Relaxed structures: Pnma HfSi(001) on Ccce AuSn4(001)

3 cells of HfSi(001) on 2 of AuSn4(001), with [100] along [1-10]; the film is strained by +2.2% and −2.5% in the plane and +0.1% along its normal. The learned potential PET-MAD placed the film on the substrate, for up to three pairs of terminations. DFT then relaxed up to 6 Å on each side of the interface, with the rest of the substrate held and the rest of the film rigid, and the same atoms of each slab alone.

The interface (8 Au, 30 Hf, 30 Si and 32 Sn atoms), relaxed in r2SCAN+rVV10:
100
Lattice="-3.2663 5.9015 0 -9.7989 -5.9015 0 0 0 38.4" pbc="T T F"
Sn -7.781 1.385 6.645
Sn -1.249 1.385 6.645
Sn -11.8 -1.388 6.654
Sn -5.267 -1.388 6.654
Au -9.794 0.008 7.867
Au -3.262 0.008 7.867
Sn -8.776 -4.345 8.561
Sn -7.549 -1.548 8.56
Sn -5.51 1.556 8.561
Sn -4.283 4.354 8.56
Sn -10.972 -1.573 9.821
Sn -4.44 -1.573 9.821
Sn -8.623 1.577 9.829
Sn -2.091 1.577 9.829
Au -6.533 0.001 10.845
Au 0 0.001 10.845
Sn -7.601 -4.356 11.912
Sn -8.73 -1.545 11.912
Sn -4.335 1.545 11.912
Sn -5.464 4.356 11.912
Sn -11.997 -1.545 13.009
Sn -5.464 -1.545 13.009
Sn -7.601 1.545 13.009
Sn -1.068 1.545 13.009
Au -3.257 0.024 13.962
Au -9.821 0.081 14.093
Sn -7.728 -1.599 14.995
Sn -4.569 4.14 15.112
Sn -9.043 -4.284 15.246
Sn -5.431 1.315 15.207
Sn -11.523 -1.167 16.04
Sn -8.589 1.578 16.209
Sn -2.577 0.549 16.651
Au -6.58 -0.266 17.33
Sn -4.156 -1.702 17.556
Sn -7.543 -3.033 17.742
Au -10.132 -4.414 17.874
Sn -5.327 1.922 18.788
Sn -11.918 -2.047 18.928
Sn -8.918 -0.115 18.898
Hf -2.625 0.864 20.018
Si -9.844 -5.744 20.054
Si -3.336 -1.801 20.141
Hf -5.919 -1.137 20.119
Si -6.583 -3.784 20.223
Hf -9.161 -3.065 20.214
Hf -10.818 -0.146 21.41
Si -4.954 1.116 21.374
Hf -7.522 1.846 21.421
Hf -4.273 3.829 21.377
Si -8.222 -0.829 21.452
Si -1.71 3.075 21.455
Hf -10.296 -4.979 22.71
Hf -3.764 -1.037 22.726
Hf -7.041 -2.995 22.769
Si -9.592 -2.316 22.836
Si -6.31 -0.352 22.81
Si -3.059 1.597 22.787
Hf -8.657 -0.047 24.042
Si -11.224 0.624 23.974
Hf -5.391 1.914 24.019
Si -7.95 2.601 23.972
Hf -2.142 3.869 24.041
Si -4.691 4.565 23.959
Si -9.865 -5.749 25.422
Si -6.598 -3.782 25.422
Hf -9.155 -3.099 25.358
Si -3.332 -1.814 25.422
Hf -5.889 -1.132 25.358
Hf -2.622 0.835 25.358
Si -11.498 -2.798 26.586
Si -8.232 -0.831 26.586
Si -4.965 1.136 26.586
Hf -10.789 -0.149 26.651
Hf -7.522 1.818 26.651
Hf -4.256 3.785 26.651
Hf -10.3 -4.957 27.981
Hf -7.033 -2.99 27.981
Si -9.588 -2.313 28.012
Hf -3.767 -1.023 27.981
Si -6.322 -0.346 28.012
Si -3.055 1.621 28.012
Hf -11.939 -2 29.224
Hf -8.672 -0.033 29.224
Si -11.231 0.651 29.208
Hf -5.406 1.934 29.224
Si -7.965 2.619 29.208
Si -4.699 4.586 29.208
Hf -9.163 -3.062 30.574
Hf -5.897 -1.094 30.574
Hf -2.63 0.873 30.574
Si -9.88 -5.72 30.777
Si -6.614 -3.753 30.777
Si -3.347 -1.786 30.777
Hf -10.71 -0.304 31.713
Hf -7.443 1.663 31.713
Hf -4.177 3.63 31.713
Si -11.461 -2.83 31.82
Si -8.195 -0.863 31.82
Si -4.929 1.104 31.82

The strained slab of Pnma HfSi(001) alone (30 Hf and 30 Si atoms), relaxed in r2SCAN+rVV10:
60
Lattice="-3.2663 5.9015 0 -9.7989 -5.9015 0 0 0 25.6" pbc="T T F"
Si -9.841 -5.794 6.954
Si -6.574 -3.827 6.954
Si -3.308 -1.86 6.954
Hf -9.084 -3.281 7.069
Hf -5.818 -1.314 7.069
Hf -2.552 0.653 7.069
Si -8.244 -0.855 8.035
Si -4.978 1.112 8.035
Si -1.712 3.08 8.035
Hf -10.814 -0.115 8.233
Hf -7.548 1.852 8.233
Hf -4.281 3.819 8.233
Hf -10.316 -4.959 9.582
Hf -7.049 -2.992 9.582
Si -9.608 -2.316 9.584
Hf -3.783 -1.025 9.582
Si -6.341 -0.349 9.584
Si -3.075 1.618 9.584
Hf -11.941 -2.025 10.799
Hf -8.675 -0.058 10.799
Si -11.229 0.617 10.783
Hf -5.408 1.909 10.799
Si -7.962 2.584 10.783
Si -4.696 4.552 10.783
Si -9.874 -5.76 12.219
Si -6.608 -3.793 12.219
Hf -9.165 -3.11 12.154
Si -3.342 -1.826 12.219
Hf -5.899 -1.143 12.154
Hf -2.632 0.824 12.154
Si -11.508 -2.809 13.382
Si -8.241 -0.842 13.382
Hf -10.798 -0.16 13.447
Si -4.975 1.125 13.382
Hf -7.532 1.807 13.447
Hf -4.266 3.774 13.447
Hf -10.309 -4.968 14.777
Hf -7.043 -3.001 14.777
Si -9.598 -2.325 14.808
Hf -3.777 -1.034 14.777
Si -6.331 -0.357 14.808
Si -3.065 1.61 14.808
Hf -11.949 -2.012 16.02
Hf -8.682 -0.045 16.02
Si -11.241 0.64 16.004
Hf -5.416 1.923 16.02
Si -7.975 2.607 16.004
Si -4.709 4.575 16.004
Hf -9.173 -3.073 17.37
Hf -5.906 -1.106 17.37
Hf -2.64 0.861 17.37
Si -9.89 -5.731 17.573
Si -6.623 -3.764 17.573
Si -3.357 -1.797 17.573
Hf -10.719 -0.315 18.509
Hf -7.453 1.652 18.509
Hf -4.187 3.619 18.509
Si -11.471 -2.841 18.616
Si -8.205 -0.874 18.616
Si -4.938 1.093 18.616
